Relaxed structures: TiNBr on PtTe2

In the stack, the two sheets are strained by up to about 3% to share a cell.

The stack (Br26N26Pt12Te24Ti26), relaxed in r2SCAN+rVV10:
114
Lattice="12.0579 0 0 -0.0456 13.8506 0 0 0 25.9027" pbc="T T F"
Te 4.008 2.319 7.025
Te 8.026 2.317 7.026
Te 12.044 2.314 7.027
Te 1.985 5.775 7.024
Te 6.006 5.775 7.022
Te 10.021 5.773 7.025
Te 3.989 9.24 7.018
Te 8.007 9.238 7.02
Te 12.022 9.237 7.02
Te 1.965 12.707 7.022
Te 5.988 12.707 7.018
Te 10.003 12.704 7.024
Pt 0.001 -0.001 8.409
Pt 4.025 0.003 8.401
Pt 8.04 0.002 8.406
Pt 1.995 3.463 8.408
Pt 6.018 3.465 8.411
Pt 10.036 3.462 8.411
Pt 3.997 6.925 8.401
Pt 8.012 6.924 8.405
Pt 12.031 6.922 8.404
Pt 1.976 10.388 8.395
Pt 5.999 10.391 8.397
Pt 10.016 10.386 8.402
Te 2.017 1.144 9.789
Te 10.05 1.144 9.798
Te 6.035 1.15 9.793
Te 4.003 4.614 9.791
Te 8.024 4.613 9.799
Te 12.04 4.607 9.795
Te 1.98 8.072 9.772
Te 6.003 8.083 9.78
Te 10.018 8.071 9.787
Te -0.031 11.527 9.778
Te 3.992 11.539 9.77
Te 8.009 11.539 9.786
Br 4.473 0.698 13.393
Br 0.759 1.775 13.398
Br 9.114 2.834 13.391
Br 5.407 3.892 13.396
Br 1.693 4.968 13.393
Br 10.032 6.03 13.389
Br 6.32 7.082 13.405
Br 2.616 8.162 13.413
Br 10.955 9.235 13.392
Br 7.225 10.284 13.393
Br 3.508 11.353 13.415
Br 11.859 12.436 13.406
Br 8.148 13.488 13.387
Ti 0.309 0.169 15.395
Ti 8.655 1.234 15.387
Ti 4.94 2.301 15.39
Ti 1.226 3.366 15.39
Ti 9.571 4.431 15.388
Ti 5.858 5.498 15.394
Ti 2.144 6.563 15.394
Ti 10.488 7.628 15.388
Ti 6.774 8.695 15.393
Ti 3.061 9.759 15.402
Ti 11.405 10.824 15.393
Ti 7.692 11.889 15.387
Ti 3.978 12.954 15.395
N 10.51 0.702 15.819
N 6.798 1.767 15.817
N 3.084 2.833 15.817
N 11.428 3.9 15.817
N 7.716 4.965 15.818
N 4.002 6.031 15.819
N 0.287 7.096 15.817
N 8.632 8.162 15.816
N 4.918 9.226 15.82
N 1.203 10.292 15.82
N 9.548 11.356 15.816
N 5.835 12.422 15.816
N 2.12 13.487 15.819
N 4.483 0.702 16.506
N 0.769 1.77 16.508
N 9.113 2.833 16.502
N 5.398 3.897 16.506
N 1.685 4.964 16.506
N 10.03 6.032 16.503
N 6.317 7.096 16.509
N 2.602 8.16 16.513
N 10.946 9.226 16.506
N 7.233 10.292 16.507
N 3.52 11.358 16.514
N 11.863 12.422 16.509
N 8.15 13.487 16.502
Ti 6.34 0.17 16.937
Ti 2.625 1.235 16.938
Ti 10.969 2.302 16.938
Ti 7.256 3.366 16.937
Ti 3.541 4.431 16.938
Ti 11.886 5.498 16.937
Ti 8.174 6.564 16.938
Ti 4.46 7.628 16.94
Ti 0.745 8.693 16.94
Ti 9.09 9.759 16.938
Ti 5.377 10.825 16.94
Ti 1.662 11.89 16.94
Ti 10.006 12.954 16.939
Br 10.511 0.702 18.924
Br 6.798 1.768 18.923
Br 3.084 2.834 18.924
Br 11.428 3.899 18.923
Br 7.715 4.965 18.923
Br 4.002 6.03 18.924
Br 0.287 7.096 18.924
Br 8.632 8.162 18.924
Br 4.918 9.227 18.925
Br 1.204 10.292 18.925
Br 9.549 11.357 18.924
Br 5.835 12.423 18.924
Br 2.121 13.489 18.925
